Relaxed surfaces of Mn3TeO8 (P1)

Miller indices refer to the conventional cell with roughly a = 4.6 Å, b = 5.0 Å, c = 5.6 Å, alpha = 88.6°, beta = 88.3°, gamma = 86.3°. A slab's termination, or an adsorbate's site, needn't be the most stable one. Unless it was free, the lattice is the bulk crystal's, which may come from another functional.

A (101) slab with OH added as an adsorbate (1 H, 18 Mn, 49 O and 6 Te atoms, net moment 0.1 μB), relaxed in r2SCAN with the first 48 atoms held:
74
Lattice="4.8894 0 0 -0.2124 14.0373 0 0 0 24.0646" pbc="T T F"
O 2.238 2.283 6.213
O 4.035 5.771 6.154
O 2.132 9.302 6.213
O 3.929 12.79 6.154
O 4.692 3.176 6.808
Mn 0.623 4.876 6.779
O 1.514 6.67 6.771
O 4.586 10.195 6.808
Mn 0.517 11.895 6.779
O 1.408 13.688 6.771
Mn 0.761 1.499 6.853
Mn 0.655 8.517 6.853
O 2.295 4.429 7.65
O 2.189 11.447 7.65
O 3.966 0.977 7.704
Mn 3.1 2.697 7.728
O 3.86 7.996 7.704
Mn 2.994 9.716 7.728
Te 3.11 6.221 7.764
Te 3.004 13.24 7.764
O 1.606 2.004 8.606
O 4.711 5.497 8.591
O 1.5 9.023 8.606
O 4.604 12.515 8.591
O 2.26 6.537 9.463
O 2.154 13.556 9.463
O 4.091 3.047 9.585
O 3.985 10.066 9.585
Mn 0.768 2.209 10.195
Mn 0.719 5.791 10.238
Mn 0.662 9.227 10.195
Mn 0.613 12.809 10.238
O -0.006 0.524 10.349
O -0.112 7.542 10.349
O 1.629 4.014 10.354
O 1.523 11.033 10.354
O 2.371 1.774 11.159
O 4.041 5.261 11.2
O 2.265 8.793 11.159
O 3.935 12.28 11.2
Te 3.258 3.512 11.288
Te 3.152 10.53 11.288
Mn 3.322 0.064 11.376
Mn 3.216 7.083 11.376
O -0.023 2.702 11.923
O -0.129 9.721 11.923
O 1.706 6.306 12.102
O 1.6 13.325 12.102
O 2.483 3.777 12.972
O 2.424 10.815 12.972
O 4.328 0.307 13.146
O 4.135 7.34 13.266
Mn 0.858 6.548 13.827
Mn 0.789 13.508 13.797
O 1.86 1.265 13.921
Mn 0.975 3.083 13.861
O 0.12 4.744 13.855
O 1.663 8.287 13.85
Mn 0.927 10.046 13.886
O 0.086 11.808 13.877
Mn 3.37 4.305 14.748
O 2.467 5.965 14.731
Mn 3.338 11.307 14.746
O 4.298 2.547 14.767
O 4.289 9.632 14.797
O 2.384 13.046 14.756
Te 3.497 0.744 14.878
Te 3.36 7.765 15.085
O 1.85 3.454 15.36
O 1.846 10.45 15.351
O 0.127 6.833 15.492
O -0.047 13.924 15.472
H 2.243 1.891 16.514
O 2.858 1.137 16.615

A (101) slab (18 Mn, 48 O and 6 Te atoms), relaxed in r2SCAN with the first 48 atoms held:
72
Lattice="4.8894 0 0 -0.2124 14.0373 0 0 0 24.0646" pbc="T T F"
O 2.238 2.283 6.213
O 4.035 5.771 6.154
O 2.132 9.302 6.213
O 3.929 12.79 6.154
O 4.692 3.176 6.808
Mn 0.623 4.876 6.779
O 1.514 6.67 6.771
O 4.586 10.195 6.808
Mn 0.517 11.895 6.779
O 1.408 13.688 6.771
Mn 0.761 1.499 6.853
Mn 0.655 8.517 6.853
O 2.295 4.429 7.65
O 2.189 11.447 7.65
O 3.966 0.977 7.704
Mn 3.1 2.697 7.728
O 3.86 7.996 7.704
Mn 2.994 9.716 7.728
Te 3.11 6.221 7.764
Te 3.004 13.24 7.764
O 1.606 2.004 8.606
O 4.711 5.497 8.591
O 1.5 9.023 8.606
O 4.604 12.515 8.591
O 2.26 6.537 9.463
O 2.154 13.556 9.463
O 4.091 3.047 9.585
O 3.985 10.066 9.585
Mn 0.768 2.209 10.195
Mn 0.719 5.791 10.238
Mn 0.662 9.227 10.195
Mn 0.613 12.809 10.238
O -0.006 0.524 10.349
O -0.112 7.542 10.349
O 1.629 4.014 10.354
O 1.523 11.033 10.354
O 2.371 1.774 11.159
O 4.041 5.261 11.2
O 2.265 8.793 11.159
O 3.935 12.28 11.2
Te 3.258 3.512 11.288
Te 3.152 10.53 11.288
Mn 3.322 0.064 11.376
Mn 3.216 7.083 11.376
O -0.023 2.702 11.923
O -0.129 9.721 11.923
O 1.706 6.306 12.102
O 1.6 13.325 12.102
O 2.499 3.788 12.95
O 2.392 10.806 12.949
O 4.196 0.325 13.228
O 4.092 7.344 13.228
O 1.727 1.275 13.842
O 0.133 4.777 13.847
Mn 0.814 6.529 13.845
O 1.623 8.295 13.841
O 0.025 11.794 13.847
Mn 0.707 13.548 13.844
Mn 0.985 3.045 13.894
Mn 0.878 10.063 13.893
Mn 3.391 4.305 14.726
O 2.426 5.977 14.705
Mn 3.283 11.324 14.725
O 2.318 12.995 14.706
O 4.342 2.617 14.781
O 4.235 9.636 14.782
Te 3.395 0.764 15.055
Te 3.29 7.783 15.056
O 1.904 3.428 15.349
O 1.796 10.448 15.349
O 0.065 6.85 15.473
O -0.044 13.866 15.472

A (101) slab (18 Mn, 48 O and 6 Te atoms), relaxed in HSE06+D4 with the first 48 atoms held:
72
Lattice="4.8894 0 0 -0.2124 14.0373 0 0 0 24.0646" pbc="T T F"
O 2.238 2.283 6.213
O 4.035 5.771 6.154
O 2.132 9.302 6.213
O 3.929 12.79 6.154
O 4.692 3.176 6.808
Mn 0.623 4.876 6.779
O 1.514 6.67 6.771
O 4.586 10.195 6.808
Mn 0.517 11.895 6.779
O 1.408 13.688 6.771
Mn 0.761 1.499 6.853
Mn 0.655 8.517 6.853
O 2.295 4.429 7.65
O 2.189 11.447 7.65
O 3.966 0.977 7.704
Mn 3.1 2.697 7.728
O 3.86 7.996 7.704
Mn 2.994 9.716 7.728
Te 3.11 6.221 7.764
Te 3.004 13.24 7.764
O 1.606 2.004 8.606
O 4.711 5.497 8.591
O 1.5 9.023 8.606
O 4.604 12.515 8.591
O 2.26 6.537 9.463
O 2.154 13.556 9.463
O 4.091 3.047 9.585
O 3.985 10.066 9.585
Mn 0.768 2.209 10.195
Mn 0.719 5.791 10.238
Mn 0.662 9.227 10.195
Mn 0.613 12.809 10.238
O -0.006 0.524 10.349
O -0.112 7.542 10.349
O 1.629 4.014 10.354
O 1.523 11.033 10.354
O 2.371 1.774 11.159
O 4.041 5.261 11.2
O 2.265 8.793 11.159
O 3.935 12.28 11.2
Te 3.258 3.512 11.288
Te 3.152 10.53 11.288
Mn 3.322 0.064 11.376
Mn 3.216 7.083 11.376
O -0.023 2.702 11.923
O -0.129 9.721 11.923
O 1.706 6.306 12.102
O 1.6 13.325 12.102
O 2.502 3.783 12.928
O 2.396 10.802 12.928
O 4.217 0.335 13.249
O 4.111 7.354 13.249
O 1.735 1.272 13.846
O 0.151 4.78 13.843
O 1.629 8.291 13.846
O 0.044 11.799 13.843
Mn 0.994 3.055 13.894
Mn 0.821 6.54 13.866
Mn 0.888 10.073 13.894
Mn 0.715 13.558 13.866
Mn 3.411 4.311 14.709
O 2.44 5.991 14.684
Mn 3.304 11.33 14.709
O 2.334 13.01 14.684
O 4.358 2.628 14.761
O 4.252 9.647 14.761
Te 3.411 0.766 15.025
Te 3.305 7.784 15.025
O 1.919 3.438 15.329
O 1.812 10.456 15.329
O 0.072 6.84 15.47
O -0.035 13.858 15.47

A (101) slab with OH added as an adsorbate (1 H, 18 Mn, 49 O and 6 Te atoms, net moment 1 μB), relaxed in HSE06+D4 with the first 48 atoms held:
74
Lattice="4.8894 0 0 -0.2124 14.0373 0 0 0 24.0646" pbc="T T F"
O 2.238 2.283 6.213
O 4.035 5.771 6.154
O 2.132 9.302 6.213
O 3.929 12.79 6.154
O 4.692 3.176 6.808
Mn 0.623 4.876 6.779
O 1.514 6.67 6.771
O 4.586 10.195 6.808
Mn 0.517 11.895 6.779
O 1.408 13.688 6.771
Mn 0.761 1.499 6.853
Mn 0.655 8.517 6.853
O 2.295 4.429 7.65
O 2.189 11.447 7.65
O 3.966 0.977 7.704
Mn 3.1 2.697 7.728
O 3.86 7.996 7.704
Mn 2.994 9.716 7.728
Te 3.11 6.221 7.764
Te 3.004 13.24 7.764
O 1.606 2.004 8.606
O 4.711 5.497 8.591
O 1.5 9.023 8.606
O 4.604 12.515 8.591
O 2.26 6.537 9.463
O 2.154 13.556 9.463
O 4.091 3.047 9.585
O 3.985 10.066 9.585
Mn 0.768 2.209 10.195
Mn 0.719 5.791 10.238
Mn 0.662 9.227 10.195
Mn 0.613 12.809 10.238
O -0.006 0.524 10.349
O -0.112 7.542 10.349
O 1.629 4.014 10.354
O 1.523 11.033 10.354
O 2.371 1.774 11.159
O 4.041 5.261 11.2
O 2.265 8.793 11.159
O 3.935 12.28 11.2
Te 3.258 3.512 11.288
Te 3.152 10.53 11.288
Mn 3.322 0.064 11.376
Mn 3.216 7.083 11.376
O -0.023 2.702 11.923
O -0.129 9.721 11.923
O 1.706 6.306 12.102
O 1.6 13.325 12.102
O 2.483 3.788 12.947
O 2.432 10.792 12.961
O 4.366 0.314 13.14
O 4.154 7.342 13.273
Mn 0.984 3.084 13.844
Mn 0.827 13.515 13.766
O 1.898 1.263 13.906
O 0.136 4.739 13.851
Mn 0.867 6.554 13.851
O 1.67 8.273 13.855
Mn 0.938 10.061 13.876
O 0.115 11.807 13.866
O 4.31 2.55 14.723
Mn 3.384 4.307 14.724
O 2.481 5.976 14.711
Mn 3.363 11.313 14.719
O 2.419 13.056 14.722
Te 3.533 0.736 14.841
O 4.306 9.639 14.772
Te 3.371 7.776 15.046
O 1.86 3.458 15.327
O 1.867 10.457 15.325
O -0.02 13.934 15.439
O 0.129 6.824 15.478
H 2.262 1.883 16.454
O 2.891 1.147 16.559

A (11-1) slab (18 Mn, 48 O and 6 Te atoms, net moment 2 μB), relaxed in r2SCAN+U with the first 24 atoms held:
72
Lattice="6.4307 0 0 -0.4975 13.4591 0 0 0 22.3281" pbc="T T F"
O 4.562 2.613 10.005
O 1.098 9.343 10.005
O 1.915 2.539 10.207
O 4.881 9.268 10.207
O 6.328 0.473 10.468
O 2.863 7.202 10.468
Mn 1.786 0.546 10.882
Te 3.255 3.794 10.856
Mn 4.752 7.276 10.882
Te -0.209 10.524 10.856
O 3.612 0.176 11.06
O 0.147 6.905 11.06
O 4.594 5.071 11.25
O 1.13 11.8 11.25
Mn 4.973 1.383 11.401
Mn 1.509 8.113 11.401
Mn 0.019 4.786 11.452
Mn 2.985 11.516 11.452
O 1.906 4.745 11.819
O 4.872 11.475 11.819
O 6.318 2.664 12.051
O 2.854 9.394 12.051
O 3.674 2.581 12.323
O 0.21 9.311 12.323
O 1.099 4.428 7.135
O 4.069 11.155 7.134
O 4.855 4.358 7.313
O 1.395 11.077 7.312
O 2.869 2.441 7.579
O 5.834 9.168 7.578
O 4.496 0.211 7.999
O 0.088 1.864 8.011
Mn 4.644 2.404 7.985
Te 6.179 5.461 8.026
O 1.032 6.942 7.995
O 3.056 8.589 8.014
Mn 1.179 9.129 7.982
Te 2.717 12.184 8.021
Mn 1.551 3.226 8.484
Mn 4.521 9.953 8.49
Mn 2.927 6.709 8.561
Mn 5.894 13.433 8.552
O 4.878 6.631 8.811
O 1.414 13.358 8.796
O 2.788 4.646 9.157
O 5.757 11.375 9.156
O 0.195 4.418 9.525
O 3.163 11.149 9.525
O 1.574 0.787 12.828
O 4.532 7.549 12.752
O 5.407 0.554 13.08
O 1.918 7.278 13.152
O -0.058 5.294 13.372
O 2.91 12.095 13.374
Te 0.199 1.932 13.816
Mn 1.795 5.292 13.768
Te 3.262 8.648 13.774
Mn 4.787 12.056 13.766
O 0.151 11.65 14.222
Mn 1.611 13.22 14.213
O 1.576 3.255 14.275
O 3.558 4.863 14.279
Mn 5.007 6.287 14.255
O 4.607 10.024 14.255
Mn 3.477 2.832 14.401
Mn 0.096 9.654 14.367
O 3.263 0.958 14.795
O 5.317 2.804 14.806
O 1.947 9.554 14.756
O -0.183 7.83 14.857
O 0.719 0.674 15.122
O 3.819 7.448 15.155

A (11-1) slab (18 Mn, 48 O and 6 Te atoms), relaxed in r2SCAN+U with the first 24 atoms held:
72
Lattice="6.4307 0 0 -0.4975 13.4591 0 0 0 22.3281" pbc="T T F"
O 4.562 2.613 8.792
O 1.098 9.343 8.792
O 1.915 2.539 8.994
O 4.881 9.268 8.994
O 6.328 0.473 9.255
O 2.863 7.202 9.255
Te 3.255 3.794 9.643
Te -0.209 10.524 9.643
Mn 1.786 0.546 9.669
Mn 4.752 7.276 9.669
O 3.612 0.176 9.847
O 0.147 6.905 9.847
O 4.594 5.071 10.037
O 1.13 11.8 10.037
Mn 4.973 1.383 10.187
Mn 0.019 4.786 10.239
Mn 1.509 8.113 10.187
Mn 2.985 11.516 10.239
O 1.906 4.745 10.606
O 4.872 11.475 10.606
O 6.318 2.664 10.837
O 2.854 9.394 10.837
O 3.674 2.581 11.109
O 0.21 9.311 11.109
O 1.1 4.424 5.92
O 4.066 11.152 5.919
O 4.858 4.353 6.096
O 1.395 11.083 6.095
O 2.87 2.44 6.367
O 5.836 9.169 6.366
O 4.497 0.209 6.785
O 0.089 1.861 6.799
Mn 4.644 2.403 6.775
Te 6.181 5.457 6.809
O 1.033 6.939 6.785
O 3.055 8.589 6.798
Mn 1.18 9.132 6.774
Te 2.717 12.186 6.808
Mn 1.553 3.226 7.272
Mn 2.928 6.707 7.343
Mn 4.521 9.955 7.272
Mn 5.895 13.437 7.343
O 4.879 6.629 7.585
O 1.415 13.359 7.585
O 2.788 4.645 7.942
O 5.755 11.374 7.942
O 0.195 4.417 8.31
O 3.162 11.147 8.31
O 1.565 0.791 11.61
O 4.532 7.521 11.609
O 5.406 0.558 11.865
O 1.942 7.289 11.866
O -0.074 5.371 12.157
O 2.892 12.1 12.155
Te 0.194 1.945 12.606
Mn 1.802 5.326 12.555
Te 3.16 8.675 12.606
Mn 4.769 12.057 12.553
O 3.559 4.893 13.03
Mn 5.08 6.516 13.001
O 0.096 11.624 13.026
Mn 1.614 13.244 13.001
O 1.564 3.276 13.054
O 4.531 10.006 13.054
Mn 3.472 2.885 13.177
Mn 0.008 9.616 13.176
O 3.257 0.983 13.569
O 5.313 2.823 13.585
O -0.206 7.714 13.57
O 1.849 9.555 13.584
O 0.718 0.682 13.909
O 3.685 7.414 13.909

A (11-1) slab (18 Mn, 48 O and 6 Te atoms), relaxed in r2SCAN+U with the first 24 atoms held:
72
Lattice="6.4307 0 0 -0.4975 13.4591 0 0 0 22.3281" pbc="T T F"
O 1.1 4.424 5.92
O 4.066 11.152 5.919
O 4.858 4.353 6.096
O 1.395 11.083 6.095
O 2.87 2.44 6.367
O 5.836 9.169 6.366
O 4.497 0.209 6.785
O 0.089 1.861 6.799
Mn 4.644 2.403 6.775
Te 6.181 5.457 6.809
O 1.033 6.939 6.785
O 3.055 8.589 6.798
Mn 1.18 9.132 6.774
Te 2.717 12.186 6.808
Mn 1.553 3.226 7.272
Mn 2.928 6.707 7.343
Mn 4.521 9.955 7.272
Mn 5.895 13.437 7.343
O 4.879 6.629 7.585
O 1.415 13.359 7.585
O 2.788 4.645 7.942
O 5.755 11.374 7.942
O 0.195 4.417 8.31
O 3.162 11.147 8.31
O 4.59 2.618 8.768
O 1.126 9.348 8.768
O 1.961 2.493 8.956
O 4.928 9.222 8.955
O 6.347 0.53 9.29
O 2.883 7.26 9.291
Mn 1.793 0.563 9.638
Te 3.272 3.791 9.625
Mn 4.76 7.292 9.639
Te -0.192 10.52 9.624
O 3.63 0.186 9.786
O 0.166 6.915 9.786
O 4.589 5.117 10.039
O 1.125 11.847 10.038
Mn 4.988 1.4 10.22
Mn 1.524 8.129 10.22
Mn 0.023 4.807 10.294
Mn 2.99 11.537 10.293
O 1.917 4.721 10.575
O 4.884 11.45 10.575
O 6.282 2.725 10.914
O 2.818 9.454 10.914
O 3.674 2.609 11.064
O 0.21 9.338 11.064
O 1.58 0.83 11.617
O 4.547 7.559 11.618
O 5.422 0.576 11.889
O 1.957 7.305 11.889
O -0.046 5.409 12.175
O 2.921 12.139 12.175
Mn 1.838 5.342 12.538
Mn 4.805 12.072 12.539
Te 0.216 1.969 12.639
Te 3.182 8.698 12.639
O 3.593 4.919 13.012
Mn 5.103 6.551 13.005
O 0.129 11.649 13.013
Mn 1.639 13.282 13.004
O 1.589 3.307 13.065
O 4.556 10.036 13.065
Mn 3.499 2.914 13.173
Mn 0.034 9.643 13.173
O 3.279 1.024 13.569
O 5.331 2.838 13.621
O -0.185 7.753 13.569
O 1.867 9.567 13.621
O 0.747 0.704 13.932
O 3.713 7.433 13.933

A (11-1) slab with H added as an adsorbate (1 H, 18 Mn, 48 O and 6 Te atoms, net moment 1 μB), relaxed in r2SCAN+U with the first 24 atoms held:
73
Lattice="6.4307 0 0 -0.4975 13.4591 0 0 0 22.3281" pbc="T T F"
O 0.718 0.682 5.919
O 3.685 7.414 5.919
O 5.313 2.823 6.243
O 1.849 9.555 6.244
O 3.257 0.983 6.259
O -0.206 7.714 6.258
Mn 3.472 2.885 6.651
Mn 0.008 9.616 6.652
O 1.564 3.276 6.774
O 3.559 4.893 6.798
Mn 5.08 6.516 6.827
O 4.531 10.006 6.774
O 0.096 11.624 6.802
Mn 1.614 13.244 6.827
Te 0.194 1.945 7.222
Te 3.16 8.675 7.222
Mn 1.802 5.326 7.273
Mn 4.769 12.057 7.275
O -0.074 5.371 7.671
O 2.892 12.1 7.673
O 5.406 0.558 7.963
O 1.942 7.289 7.962
O 1.565 0.791 8.218
O 4.532 7.521 8.219
O 3.657 2.573 8.755
O 0.176 9.327 8.842
O 6.264 2.705 8.935
O 2.804 9.422 8.959
O 1.894 4.692 9.256
O 4.853 11.42 9.292
Mn -0.007 4.778 9.541
Mn 4.972 1.377 9.612
Mn 1.482 8.117 9.636
Mn 2.966 11.485 9.564
O 4.555 5.084 9.812
O 1.116 11.786 9.76
O 3.647 0.135 10.033
Mn 1.812 0.505 10.14
O 0.131 6.904 10.106
Te 3.24 3.739 10.202
Mn 4.717 7.274 10.232
Te -0.234 10.53 10.3
O 6.355 0.507 10.486
O 2.838 7.203 10.559
O 1.945 2.429 10.848
O 4.9 9.21 10.956
O 4.556 2.564 11.063
O 1.103 9.334 11.139
O 0.16 4.311 11.485
O 3.1 11.164 11.608
O 2.75 4.538 11.904
O 5.878 11.508 11.939
O 1.475 13.353 12.114
O 4.799 6.474 12.336
Mn -0.462 13.421 12.372
Mn 2.81 6.486 12.461
Mn 1.523 3.08 12.556
Mn 4.298 9.797 12.685
Mn 0.93 8.623 12.941
O 0.11 1.794 12.974
Te 6.06 5.23 13.029
O 2.781 8.264 13.047
O 4.623 0.175 13.128
Mn 4.62 2.286 13.081
Te 2.763 12.352 13.054
O 0.906 6.655 13.164
O 2.837 2.276 13.464
O 5.762 9.114 13.568
O 4.749 4.149 13.778
O 0.983 4.203 13.92
O 3.579 10.995 14.064
O 1.56 12.629 14.531
H 1.845 12.037 15.244

A (11-1) slab with H added as an adsorbate (1 H, 18 Mn, 48 O and 6 Te atoms, net moment 1 μB), relaxed in r2SCAN+U with the first 24 atoms held:
73
Lattice="6.4307 0 0 -0.4975 13.4591 0 0 0 22.3281" pbc="T T F"
O 0.718 0.682 5.919
O 3.685 7.414 5.919
O 5.313 2.823 6.243
O 1.849 9.555 6.244
O 3.257 0.983 6.259
O -0.206 7.714 6.258
Mn 3.472 2.885 6.651
Mn 0.008 9.616 6.652
O 1.564 3.276 6.774
O 3.559 4.893 6.798
Mn 5.08 6.516 6.827
O 4.531 10.006 6.774
O 0.096 11.624 6.802
Mn 1.614 13.244 6.827
Te 0.194 1.945 7.222
Te 3.16 8.675 7.222
Mn 1.802 5.326 7.273
Mn 4.769 12.057 7.275
O -0.074 5.371 7.671
O 2.892 12.1 7.673
O 5.406 0.558 7.963
O 1.942 7.289 7.962
O 1.565 0.791 8.218
O 4.532 7.521 8.219
O 3.659 2.609 8.806
O 0.186 9.302 8.77
O 2.795 9.432 8.941
O 6.278 2.696 8.954
O 1.908 4.683 9.258
O 4.856 11.409 9.256
Mn 0.021 4.78 9.541
Mn 2.957 11.516 9.537
Mn 4.951 1.392 9.639
Mn 1.497 8.111 9.621
O 4.598 5.109 9.801
O 1.085 11.815 9.814
O 3.595 0.167 10.069
O 0.158 6.881 10.069
Mn 1.759 0.542 10.213
Mn 4.754 7.244 10.199
Te -0.229 10.476 10.213
Te 3.264 3.795 10.262
O 2.875 7.239 10.524
O 6.311 0.489 10.55
O 1.983 2.448 10.944
O 4.904 9.146 10.882
O 4.573 2.594 11.11
O 1.088 9.306 11.075
O 0.19 4.386 11.523
O 3.13 11.094 11.483
O 2.824 4.735 11.877
O 5.704 11.295 11.901
O 1.343 13.289 12.315
O 4.851 6.574 12.358
Mn 2.884 6.659 12.406
Mn 5.782 13.295 12.454
Mn 1.415 3.144 12.591
Mn 4.465 9.854 12.571
O -0.025 1.667 13.04
Te 6.143 5.381 13.046
O 3.009 8.521 13.015
Te 2.636 12.079 13.004
O 4.4 0.122 13.083
Mn 4.647 2.232 13.147
O 1.003 6.857 13.076
Mn 1.12 9.026 13.087
O 5.772 9.088 13.504
O 4.863 4.167 13.721
O 1.336 10.955 13.724
O 2.832 2.436 13.752
O 3.998 11.074 13.903
O 1.037 4.354 13.974
H 2.841 3.131 14.429

A (11-1) slab with H added as an adsorbate (1 H, 18 Mn, 48 O and 6 Te atoms, net moment 1 μB), relaxed in r2SCAN+U with the first 24 atoms held:
73
Lattice="6.4307 0 0 -0.4975 13.4591 0 0 0 22.3281" pbc="T T F"
O 1.1 4.424 5.92
O 4.066 11.152 5.919
O 4.858 4.353 6.096
O 1.395 11.083 6.095
O 2.87 2.44 6.367
O 5.836 9.169 6.366
O 4.497 0.209 6.785
O 0.089 1.861 6.799
Mn 4.644 2.403 6.775
Te 6.181 5.457 6.809
O 1.033 6.939 6.785
O 3.055 8.589 6.798
Mn 1.18 9.132 6.774
Te 2.717 12.186 6.808
Mn 1.553 3.226 7.272
Mn 2.928 6.707 7.343
Mn 4.521 9.955 7.272
Mn 5.895 13.437 7.343
O 4.879 6.629 7.585
O 1.415 13.359 7.585
O 2.788 4.645 7.942
O 5.755 11.374 7.942
O 0.195 4.417 8.31
O 3.162 11.147 8.31
O 4.58 2.55 8.796
O 1.106 9.391 8.753
O 1.958 2.463 8.969
O 4.922 9.258 8.96
O 6.341 0.501 9.345
O 2.874 7.3 9.275
Te 3.277 3.766 9.627
Mn 4.747 7.314 9.641
Te -0.214 10.549 9.634
Mn 1.764 0.519 9.714
O 0.178 6.956 9.771
O 3.604 0.069 9.925
O 4.584 5.091 10.04
O 1.12 11.864 10.087
Mn 1.511 8.184 10.186
Mn 4.981 1.365 10.286
Mn 0.035 4.844 10.283
Mn 2.998 11.528 10.307
O 1.932 4.712 10.574
O 4.878 11.49 10.628
O 6.253 2.695 10.923
O 2.827 9.618 10.871
O 3.653 2.58 11.091
O 0.236 9.39 11.065
O 4.579 7.692 11.501
O 1.543 0.839 11.745
O 1.981 7.386 11.842
O 5.393 0.579 11.988
O 0.004 5.417 12.132
Mn 1.854 5.407 12.503
Te 3.3 8.7 12.541
O 2.89 12.104 12.623
Te 0.181 2.035 12.684
Mn 4.89 12.068 12.664
O 3.595 4.963 13.03
H 2.518 11.232 12.965
O 1.562 3.359 13.078
Mn 5.133 6.484 13.12
O 4.651 10.079 13.068
O 0.202 11.747 13.118
Mn 3.467 2.988 13.209
Mn 0.109 9.6 13.2
Mn 1.553 13.403 13.226
O 2.006 9.72 13.471
O 5.303 2.927 13.642
O -0.104 7.829 13.621
O 3.225 1.136 13.703
O 3.716 7.508 13.919
O 0.672 0.829 14.063

A (11-1) slab with H added as an adsorbate (1 H, 18 Mn, 48 O and 6 Te atoms, net moment 1 μB), relaxed in r2SCAN+U with the first 24 atoms held:
73
Lattice="6.4307 0 0 -0.4975 13.4591 0 0 0 22.3281" pbc="T T F"
O 1.1 4.424 5.92
O 4.066 11.152 5.919
O 4.858 4.353 6.096
O 1.395 11.083 6.095
O 2.87 2.44 6.367
O 5.836 9.169 6.366
O 4.497 0.209 6.785
O 0.089 1.861 6.799
Mn 4.644 2.403 6.775
Te 6.181 5.457 6.809
O 1.033 6.939 6.785
O 3.055 8.589 6.798
Mn 1.18 9.132 6.774
Te 2.717 12.186 6.808
Mn 1.553 3.226 7.272
Mn 2.928 6.707 7.343
Mn 4.521 9.955 7.272
Mn 5.895 13.437 7.343
O 4.879 6.629 7.585
O 1.415 13.359 7.585
O 2.788 4.645 7.942
O 5.755 11.374 7.942
O 0.195 4.417 8.31
O 3.162 11.147 8.31
O 4.563 2.566 8.776
O 1.115 9.368 8.773
O 1.947 2.493 8.953
O 4.925 9.234 8.975
O 6.322 0.506 9.337
O 2.889 7.296 9.292
Te 3.265 3.773 9.622
Mn 4.769 7.291 9.613
Te -0.209 10.54 9.639
Mn 1.735 0.55 9.763
O 0.181 6.934 9.781
O 3.593 0.07 9.932
O 4.588 5.116 10.02
O 1.122 11.829 10.104
Mn 1.518 8.167 10.199
Mn 4.969 1.376 10.277
Mn 0.018 4.798 10.283
Mn 3.003 11.55 10.317
O 1.914 4.738 10.557
O 4.886 11.468 10.643
O 6.213 2.749 10.885
O 2.85 9.568 10.919
O 3.65 2.608 11.076
O 0.223 9.358 11.077
O 1.545 0.932 11.629
O 4.58 7.586 11.601
O 1.984 7.368 11.877
O 5.396 0.587 11.952
O -0.035 5.45 12.151
Mn 1.859 5.387 12.518
Te 0.243 2.028 12.625
Te 3.245 8.701 12.604
O 2.936 12.089 12.609
Mn 4.904 12.097 12.656
O 1.605 3.404 13.042
O 3.632 5.033 12.97
Mn 5.11 6.547 12.993
H 2.579 11.243 12.984
O 4.617 10.044 13.085
O 0.188 11.674 13.15
Mn 3.514 2.975 13.205
Mn 0.075 9.635 13.196
Mn 1.607 13.371 13.353
O 5.36 2.966 13.552
O -0.152 7.77 13.564
O 1.955 9.68 13.552
O 3.272 1.223 13.757
O 3.737 7.478 13.934
O 0.647 0.867 14.048

A (11-1) slab with H added as an adsorbate (1 H, 18 Mn, 48 O and 6 Te atoms, net moment 0.6 μB), relaxed in r2SCAN+U with the first 24 atoms held:
73
Lattice="6.4307 0 0 -0.4975 13.4591 0 0 0 22.3281" pbc="T T F"
O 1.1 4.424 5.92
O 4.066 11.152 5.919
O 4.858 4.353 6.096
O 1.395 11.083 6.095
O 2.87 2.44 6.367
O 5.836 9.169 6.366
O 4.497 0.209 6.785
O 0.089 1.861 6.799
Mn 4.644 2.403 6.775
Te 6.181 5.457 6.809
O 1.033 6.939 6.785
O 3.055 8.589 6.798
Mn 1.18 9.132 6.774
Te 2.717 12.186 6.808
Mn 1.553 3.226 7.272
Mn 2.928 6.707 7.343
Mn 4.521 9.955 7.272
Mn 5.895 13.437 7.343
O 4.879 6.629 7.585
O 1.415 13.359 7.585
O 2.788 4.645 7.942
O 5.755 11.374 7.942
O 0.195 4.417 8.31
O 3.162 11.147 8.31
O 4.576 2.592 8.783
O 1.119 9.384 8.783
O 1.956 2.474 8.974
O 4.925 9.238 8.984
O 6.339 0.521 9.346
O 2.886 7.3 9.3
Te 3.265 3.787 9.617
Mn 4.768 7.306 9.612
Te -0.213 10.549 9.64
Mn 1.764 0.539 9.704
O 0.183 6.948 9.786
O 3.607 0.102 9.913
O 4.586 5.121 10.03
O 1.13 11.855 10.098
Mn 1.527 8.182 10.207
Mn 4.976 1.408 10.259
Mn 0.023 4.832 10.269
Mn 3.011 11.54 10.308
O 1.914 4.736 10.568
O 4.881 11.487 10.639
O 6.257 2.758 10.902
O 2.853 9.558 10.927
O 3.647 2.616 11.08
O 0.228 9.384 11.088
O 4.581 7.566 11.608
O 1.515 0.844 11.727
O 5.346 0.683 11.942
O 1.984 7.369 11.885
O -0.038 5.444 12.153
Mn 1.842 5.399 12.511
Te 3.258 8.697 12.621
O 2.831 12.104 12.56
Te 0.161 2.058 12.66
Mn 4.887 12.171 12.686
H 2.469 11.26 12.933
O 3.583 4.963 12.992
Mn 5.129 6.56 13.007
O 1.547 3.374 13.075
O 4.617 10.004 13.092
Mn 3.452 2.974 13.189
Mn 0.087 9.659 13.215
O 0.241 11.683 13.227
Mn 1.507 13.372 13.214
O 5.285 2.95 13.628
O -0.147 7.756 13.579
O 1.965 9.667 13.57
O 3.177 1.132 13.693
O 3.733 7.431 13.934
O 0.602 0.813 14.023
